Relaxed point defects in Ta (Im-3m)

Each is one defect in a periodic cell, named by the atoms that it adds and removes. Nearby atoms may have rearranged, and its site needn't be the most stable one. Unless it was free, the lattice is the bulk crystal's, which may come from another functional.

Yb in place of one Ta atom (Ta53Yb), relaxed in r2SCAN:
54
Lattice="0 0 -9.9145 0 9.9145 0 9.9145 0 0" pbc="T T T"
Ta 4.957 1.653 -8.261
Ta 1.653 4.957 -8.261
Ta 4.957 4.957 -8.285
Ta 8.261 4.957 -8.261
Ta 4.957 8.261 -8.261
Ta 1.704 1.704 -8.21
Ta 8.21 1.704 -8.21
Ta 1.704 8.21 -8.21
Ta 8.21 8.21 -8.21
Ta 0 0 -6.595
Ta 3.305 0 -6.61
Ta 6.61 0 -6.61
Ta 0 3.305 -6.61
Ta 3.312 3.312 -6.602
Ta 6.602 3.312 -6.602
Ta 0 6.61 -6.61
Ta 3.312 6.602 -6.602
Ta 6.602 6.602 -6.602
Ta 4.957 1.63 -4.957
Ta 1.653 1.653 -4.957
Ta 8.261 1.653 -4.957
Ta 1.63 4.957 -4.957
Ta 4.957 4.957 -4.957
Ta 8.285 4.957 -4.957
Ta 1.653 8.261 -4.957
Ta 4.957 8.285 -4.957
Ta 8.261 8.261 -4.957
Ta 0 0 -3.319
Ta 3.305 0 -3.305
Ta 6.61 0 -3.305
Ta 0 3.305 -3.305
Ta 3.312 3.312 -3.312
Ta 6.602 3.312 -3.312
Ta 0 6.61 -3.305
Ta 3.312 6.602 -3.312
Ta 6.602 6.602 -3.312
Ta 1.704 1.704 -1.704
Ta 4.957 1.653 -1.653
Ta 8.21 1.704 -1.704
Ta 1.653 4.957 -1.653
Ta 8.261 4.957 -1.653
Ta 1.704 8.21 -1.704
Ta 8.21 8.21 -1.704
Ta 4.957 8.261 -1.653
Ta 4.957 4.957 -1.63
Yb 0 0 0
Ta 3.319 0 0
Ta 6.595 0 0
Ta 0 3.319 0
Ta 3.305 3.305 0
Ta 6.61 3.305 0
Ta 0 6.595 0
Ta 3.305 6.61 0
Ta 6.61 6.61 0
